Relaxed crystal structures

Na4AuBi (I41/amd), relaxed in r2SCAN:
{"group": "I4_1/amd", "origin": 2, "cell": {"a": 7.15, "c": 14.901}, "sites": [["Bi", "4a", 0, 0.75, 0.125], ["Au", "4b", 0, 0.25, 0.375], ["Na", "16f", 0.2451, 0, 0]]}

BiTe4I (P3m1), relaxed in r2SCAN:
{"group": "P3m1", "cell": {"a": 4.314, "c": 14.177}, "sites": [["Bi", "1a", 0, 0, 0], ["I", "1b", "1/3", "2/3", 0.1499], ["Te", "1c", "2/3", "1/3", 0.3959], ["Te", "1a", 0, 0, 0.5201], ["Te", "1b", "1/3", "2/3", 0.6453], ["Te", "1c", "2/3", "1/3", 0.8773]]}

BiGeTe4 (P-3m1), relaxed in r2SCAN:
{"group": "P-3m1", "cell": {"a": 4.311, "c": 24.469}, "sites": [["Te", "1a", 0, 0, 0], ["Ge", "2d", "1/3", "2/3", 0.0694], ["Te", "2d", "2/3", "1/3", 0.1376], ["Bi", "2c", 0, 0, 0.2246], ["Te", "2d", "1/3", "2/3", 0.2966], ["Te", "2d", "2/3", "1/3", 0.4275], ["Te", "1b", 0, 0, 0.5]]}

BiSnTe4 (P-3m1), relaxed in r2SCAN:
{"group": "P-3m1", "cell": {"a": 4.41, "c": 24.654}, "sites": [["Te", "1a", 0, 0, 0], ["Sn", "2d", "1/3", "2/3", 0.0768], ["Te", "2d", "2/3", "1/3", 0.1521], ["Bi", "2c", 0, 0, 0.2367], ["Te", "2d", "1/3", "2/3", 0.3059], ["Te", "2d", "2/3", "1/3", 0.4299], ["Te", "1b", 0, 0, 0.5]]}

PbBiTe4 (P-3m1), relaxed in r2SCAN:
{"group": "P-3m1", "cell": {"a": 4.447, "c": 24.797}, "sites": [["Te", "1a", 0, 0, 0], ["Pb", "2d", "1/3", "2/3", 0.0795], ["Te", "2d", "2/3", "1/3", 0.1585], ["Bi", "2c", 0, 0, 0.2411], ["Te", "2d", "1/3", "2/3", 0.309], ["Te", "2d", "2/3", "1/3", 0.4311], ["Te", "1b", 0, 0, 0.5]]}

BiSbTe4 (P3m1), relaxed in r2SCAN:
{"group": "P3m1", "cell": {"a": 4.346, "c": 38.682}, "sites": [["Te", "1a", 0, 0, 0], ["Te", "1b", "1/3", "2/3", 0.0454], ["Te", "1c", "2/3", "1/3", 0.1269], ["Bi", "1a", 0, 0, 0.172], ["Te", "1b", "1/3", "2/3", 0.2259], ["Bi", "1c", "2/3", "1/3", 0.2798], ["Te", "1a", 0, 0, 0.3248], ["Te", "1b", "1/3", "2/3", 0.4101], ["Bi", "1c", "2/3", "1/3", 0.4553], ["Te", "1a", 0, 0, 0.5093], ["Sb", "1b", "1/3", "2/3", 0.5603], ["Te", "1c", "2/3", "1/3", 0.6034], ["Te", "1a", 0, 0, 0.6863], ["Sb", "1b", "1/3", "2/3", 0.7297], ["Te", "1c", "2/3", "1/3", 0.7807], ["Sb", "1a", 0, 0, 0.8319], ["Te", "1b", "1/3", "2/3", 0.8753], ["Te", "1c", "2/3", "1/3", 0.9545]]}

BiSbTe4 (P3m1), relaxed in r2SCAN:
{"group": "P3m1", "cell": {"a": 4.34, "c": 39.198}, "sites": [["Te", "1a", 0, 0, 0], ["Te", "1c", "2/3", "1/3", 0.0449], ["Te", "1a", 0, 0, 0.1276], ["Bi", "1b", "1/3", "2/3", 0.1723], ["Te", "1c", "2/3", "1/3", 0.2257], ["Sb", "1a", 0, 0, 0.2761], ["Te", "1b", "1/3", "2/3", 0.3187], ["Te", "1c", "2/3", "1/3", 0.4044], ["Bi", "1b", "1/3", "2/3", 0.4491], ["Te", "1a", 0, 0, 0.5025], ["Sb", "1c", "2/3", "1/3", 0.553], ["Te", "1b", "1/3", "2/3", 0.5957], ["Te", "1c", "2/3", "1/3", 0.6812], ["Sb", "1a", 0, 0, 0.7238], ["Te", "1b", "1/3", "2/3", 0.7742], ["Bi", "1c", "2/3", "1/3", 0.8276], ["Te", "1a", 0, 0, 0.8723], ["Te", "1b", "1/3", "2/3", 0.955]]}

CaBiTe4 (P-3m1), relaxed in r2SCAN:
{"group": "P-3m1", "cell": {"a": 4.413, "c": 24.835}, "sites": [["Te", "1a", 0, 0, 0], ["Ca", "2d", "1/3", "2/3", 0.0753], ["Te", "2d", "2/3", "1/3", 0.1511], ["Bi", "2c", 0, 0, 0.2351], ["Te", "2d", "1/3", "2/3", 0.3035], ["Te", "2d", "2/3", "1/3", 0.4307], ["Te", "1b", 0, 0, 0.5]]}

PbBiTe4 (R-3m), relaxed in r2SCANh:
{"group": "R-3m", "cell": {"a": 4.426, "c": 75.346}, "sites": [["Te", "3a", 0, 0, 0], ["Pb", "6c", 0, 0, 0.3595], ["Te", "6c", 0, 0, 0.2811], ["Bi", "6c", 0, 0, 0.0794], ["Te", "6c", 0, 0, 0.4349], ["Te", "6c", 0, 0, 0.1892], ["Te", "3b", 0, 0, 0.5]]}
